Relaxed surfaces of Sc3Ta2B8Pb2 (Immm)

Miller indices refer to the conventional cell with roughly a = 3.1 Å, b = 3.4 Å, c = 36.0 Å. A slab's termination, or an adsorbate's site, needn't be the most stable one. Unless it was free, the lattice is the bulk crystal's, which may come from another functional.

A (001) slab (8 B, 2 Pb, 3 Sc and 2 Ta atoms), relaxed in r2SCAN:
15
Lattice="3.1114 0 0 0 3.3511 0 0 0 30.6028" pbc="T T F"
Pb 0 0 7.369
Sc 1.556 1.676 9.877
B 0 0 10.873
B 1.556 0 11.688
Ta 0 1.676 12.576
B 1.556 0 13.511
B 0 0 14.388
Sc 1.556 1.676 15.301
B 0 0 16.215
B 1.556 0 17.092
Ta 0 1.676 18.027
B 1.556 0 18.915
B 0 0 19.729
Sc 1.556 1.676 20.726
Pb 0 0 23.234

A (118) slab (48 B, 12 Pb, 18 Sc and 12 Ta atoms), relaxed in r2SCAN:
90
Lattice="4.5729 0 0 1.6088 20.8047 0 0 0 26.4603" pbc="T T F"
Pb 3.196 3.141 7.626
Sc 5.089 9.371 7.554
B 3.876 11.4 7.611
B 4.995 14.189 7.929
B 2.826 10.137 8.065
Ta 1.526 12.17 8.084
Sc 2.605 15.07 8.104
B 1.417 17.154 8.224
B 3.841 12.955 8.307
B 2.523 19.86 8.354
Sc 4.757 20.657 8.409
Pb 0.75 6.431 8.462
B 4.925 15.84 8.587
Ta 3.651 17.907 8.724
B 5.962 18.693 8.946
Pb 0.894 1.615 9.06
B 1.73 10.276 9.49
Sc 2.984 8.161 9.566
B 2.778 13.183 9.81
Ta 4.015 11.068 9.97
B 5.248 8.986 10.051
B 3.827 16.059 10.104
Pb 3.136 4.911 10.177
Sc 5.061 13.969 10.276
B 1.721 11.854 10.383
B 4.902 18.942 10.389
Ta 1.554 16.883 10.608
B 2.776 14.761 10.681
Sc 2.617 19.789 10.851
B 3.843 17.666 11.025
B 4.2 9.148 11.477
Sc 0.853 6.99 11.583
Pb 3.343 1.034 11.691
B 5.244 12.068 11.816
Ta 1.897 9.932 11.907
B 3.138 7.891 12.065
B 1.73 14.984 12.128
Sc 2.955 12.869 12.242
B 4.195 10.736 12.358
B 2.789 17.847 12.421
Pb 1.052 3.687 12.544
Ta 4.006 15.779 12.562
B 5.248 13.664 12.688
Sc 5.073 18.717 12.922
B 1.733 16.563 13.008
Sc 3.311 5.899 13.539
B 2.078 8.053 13.452
B 3.136 10.952 13.772
Pb 1.15 0.125 13.916
Ta 4.378 8.837 13.899
B 1.022 6.77 14.039
B 4.189 13.88 14.103
Sc 5.429 11.747 14.219
B 2.081 9.632 14.332
B 5.246 16.726 14.395
B 3.14 12.549 14.644
Ta 1.914 14.684 14.553
Pb 3.432 2.778 14.769
Sc 2.958 17.626 14.877
B 4.184 15.469 14.983
B 4.541 6.95 15.436
Sc 1.194 4.827 15.609
B 1.035 9.856 15.779
Ta 2.257 7.733 15.852
B 3.481 5.674 16.071
B 2.09 12.762 16.077
Sc 3.323 10.647 16.184
Pb 5.248 19.705 16.283
B 4.557 8.557 16.356
B 3.136 15.63 16.41
Ta 4.368 13.549 16.491
B 1.033 11.433 16.651
Sc 5.4 16.455 16.894
B 2.081 14.34 16.97
Pb 1.309 2.197 17.4
B 2.422 5.923 17.514
Ta 4.733 6.709 17.736
B 3.459 8.776 17.873
Pb 3.061 18.185 17.998
Sc 3.627 3.96 18.051
B 1.288 4.756 18.106
B 2.394 7.462 18.236
B 4.543 11.661 18.153
Sc 1.206 9.547 18.356
Ta 2.285 12.447 18.376
B 5.558 14.48 18.395
B 3.389 10.428 18.532
Pb 3.579 0.671 18.835
B 4.507 13.217 18.85
Sc 3.295 15.245 18.906

A (114) slab (40 B, 10 Pb, 15 Sc and 10 Ta atoms), relaxed in r2SCAN:
75
Lattice="4.5729 0 0 -2.2864 18.699 0 0 0 26.3007" pbc="T T F"
Pb 0.058 12.23 7.521
B 3.381 2.391 7.769
Sc 2.3 14.074 7.912
Ta 1.039 3.22 7.972
B 3.387 4.056 7.95
B 0.063 14.744 8.313
Sc -0.021 0.393 8.472
B 2.295 1.296 8.616
B 0.045 18.219 8.668
B 2.307 4.839 9.045
Sc 0.016 5.805 9.077
Pb 2.359 8.003 9.141
B -1.073 15.483 9.375
Ta 1.174 16.361 9.549
B -1.086 17.243 9.508
Pb 2.487 11.203 9.715
B 1.214 2.087 9.926
Ta 3.522 3.01 10.095
B 1.224 3.932 10.142
Sc 0.164 13.505 10.399
B 2.461 14.539 10.443
B -2.125 18.014 10.792
Sc 2.444 0.235 10.901
B 0.152 1.114 10.96
B 0.163 4.65 11.332
Sc 2.456 5.666 11.407
Pb 0.164 8.032 11.489
B 1.386 15.227 11.664
Ta -0.918 16.123 11.743
B 1.385 17.031 11.843
B 3.687 1.897 12.207
Ta 1.393 2.816 12.307
Pb 0.337 11.02 12.306
B 3.688 3.715 12.39
Sc 2.626 13.269 12.591
B 0.338 14.291 12.713
B 0.341 17.787 13.071
Sc 0.339 0 13.15
B 2.623 0.912 13.229
B 2.626 4.408 13.587
Sc 0.338 5.43 13.71
B -0.724 14.983 13.91
Pb 2.627 7.679 13.995
Ta 1.571 15.883 13.994
B -0.723 16.802 14.093
B 1.579 1.668 14.457
Ta 3.882 2.576 14.558
B 1.578 3.472 14.637
Pb 2.8 10.667 14.812
Sc 0.508 13.033 14.894
B 2.801 14.049 14.969
B -1.761 17.585 15.341
Sc 0.52 18.464 15.399
B 0.516 0.685 15.509
B 0.503 4.16 15.858
Sc 2.8 5.194 15.902
B 1.741 14.767 16.159
Ta -0.558 15.689 16.206
B 1.75 16.612 16.375
Pb 0.477 7.496 16.585
B 4.05 1.456 16.793
Ta 1.79 2.338 16.752
B 4.037 3.216 16.926
Pb 0.605 10.696 17.16
Sc 2.948 12.894 17.224
B 0.657 13.86 17.256
B 2.919 0.48 17.632
B 0.669 17.403 17.685
Sc -1.588 18.306 17.828
B 2.901 3.955 17.988
Ta 1.925 15.479 18.329
Sc 0.664 4.624 18.389
B -0.423 14.643 18.351
B -0.417 16.308 18.532
Pb 2.906 6.469 18.78

A (118) slab (48 B, 12 Pb, 18 Sc and 12 Ta atoms), relaxed in r2SCAN with the first 34 atoms held:
90
Lattice="4.5729 0 0 1.6088 20.8047 0 0 0 27.932" pbc="T T F"
B 5.631 20.55 11.45
Pb 4.912 7.75 11.549
Pb 0.508 4.058 12.285
B 1.397 12.063 12.384
B 2.456 14.988 12.542
Sc 2.625 9.934 12.614
B 3.514 17.917 12.702
Ta 3.684 12.863 12.774
B 4.573 20.792 12.836
Sc 4.742 15.807 12.941
B 4.912 10.822 13.047
Ta 5.801 18.751 13.109
B 1.397 13.696 13.18
Sc 0.678 0.875 13.269
B 2.456 16.625 13.34
B 3.514 19.55 13.499
Pb 2.795 6.751 13.598
Pb 2.964 3.058 14.334
B 3.853 11.063 14.433
B 4.912 13.989 14.592
Sc 5.081 8.934 14.663
Ta 1.567 11.863 14.823
B 1.397 16.918 14.752
B 2.456 19.792 14.885
Sc 2.625 14.807 14.991
B 2.795 9.822 15.096
B 3.853 12.697 15.23
Ta 3.684 17.751 15.158
Sc 4.742 20.68 15.318
B 4.912 15.625 15.39
B 5.97 18.551 15.548
Pb 0.678 5.751 15.647
Pb 0.847 2.059 16.383
B 1.736 10.064 16.482
Pb 4.678 10.341 7.493
Sc 2.317 12.074 8.429
B 5.659 14.119 8.392
B 2.212 16.924 8.562
Sc 4.392 17.82 8.685
B 3.207 19.931 8.705
Ta 3.312 14.908 8.824
B 2.736 1.916 8.87
B 4.603 12.889 8.908
Sc 0.381 2.752 8.992
B 5.624 15.708 9.008
B 2.143 18.622 9.137
Pb 2.46 8.816 9.175
Ta 5.436 20.722 9.163
B 1.577 0.71 9.359
Pb 2.72 4.552 9.765
B 3.51 13.072 10.334
Sc 4.746 10.946 10.543
B 4.56 16.01 10.491
B 5.618 18.904 10.623
B 0.511 0.975 10.793
Ta 1.225 13.888 10.766
Sc 2.272 16.82 10.914
B 2.452 11.842 10.983
B 3.509 14.707 11.135
Ta 3.342 19.741 11.091
Sc 2.785 1.857 11.295
B 4.565 17.63 11.275
Sc 2.974 7.952 16.637
B 2.803 12.984 16.657
Ta 4.025 10.872 16.841
B 3.858 15.907 16.797
B 4.915 18.772 16.949
Sc 5.095 13.794 17.018
B 5.247 8.834 17.139
Ta 1.57 16.726 17.166
B 1.749 11.71 17.309
B 2.807 14.604 17.441
Sc 2.621 19.668 17.389
B 3.858 17.541 17.598
Pb 3.039 5.257 18.167
B 4.182 9.099 18.573
Pb 3.298 0.993 18.757
Ta 1.932 9.892 18.769
B 5.224 11.992 18.795
Sc 0.804 7.058 18.94
B 1.744 14.906 18.924
B 2.765 17.725 19.025
B 3.022 7.893 19.062
Ta 4.055 15.705 19.108
B 4.161 10.682 19.227
Sc 2.975 12.793 19.247
B 5.155 13.69 19.37
B 1.709 16.495 19.54
Sc 5.05 18.539 19.503
Pb 2.689 20.273 20.439

A (015) slab (32 B, 8 Pb, 12 Sc and 8 Ta atoms), relaxed in r2SCAN with the first 22 atoms held:
60
Lattice="3.1114 0 0 1.5557 20.49 0 0 0 26.6204" pbc="T T F"
B 3.111 19.869 11.076
B 3.111 6.431 11.588
Sc 3.111 10.429 11.633
Ta 1.556 1.629 11.904
B 1.556 5.627 11.949
Pb 1.556 13.331 12.169
Pb 3.111 16.75 12.473
B 1.556 3.965 12.694
Ta 1.556 7.962 12.739
Sc 1.556 19.653 13.009
B 3.111 3.16 13.054
B 1.556 10.212 13.566
B 3.111 1.502 13.797
Sc 3.111 5.481 13.85
B 3.111 9.46 13.904
B 1.556 0.749 14.134
B 3.111 7.801 14.647
Sc 3.111 11.799 14.692
Ta 1.556 2.999 14.962
B 1.556 6.997 15.007
Pb 1.556 14.701 15.227
Pb 3.111 18.121 15.531
B 1.556 7.368 7.594
Sc 3.111 2.711 7.741
Pb 3.111 16.323 7.744
B 3.111 6.615 7.861
B 1.556 19.388 7.875
B 3.111 18.738 7.951
Sc 3.111 8.915 8.317
B 3.111 5.019 8.494
B 1.556 4.224 8.834
Ta 1.556 0.264 8.937
Pb 1.556 11.475 9.205
B 1.556 2.576 9.598
Ta 1.556 6.517 9.715
B 3.111 1.789 9.996
Sc 1.556 18.227 10.005
B 1.556 8.845 10.436
B 3.111 0.136 10.773
Sc 3.111 4.091 10.779
B 3.111 8.094 10.796
B 1.556 5.343 15.733
Ta 1.556 9.318 15.788
Sc 3.111 0.547 16.06
B 3.111 4.534 16.096
B 1.556 11.577 16.654
B 3.111 2.903 16.89
Sc 3.111 6.893 16.897
B 3.111 10.794 16.949
B 1.556 2.146 17.293
B 3.111 9.149 17.782
Sc 3.111 13.106 17.781
Ta 1.556 4.478 17.93
B 1.556 8.355 18.127
Pb 1.556 16.045 18.097
Ta 1.556 10.625 18.68
Pb 3.111 20.276 18.653
B 1.556 6.647 18.796
B 3.111 5.853 18.991
Sc 3.111 2.365 19.287
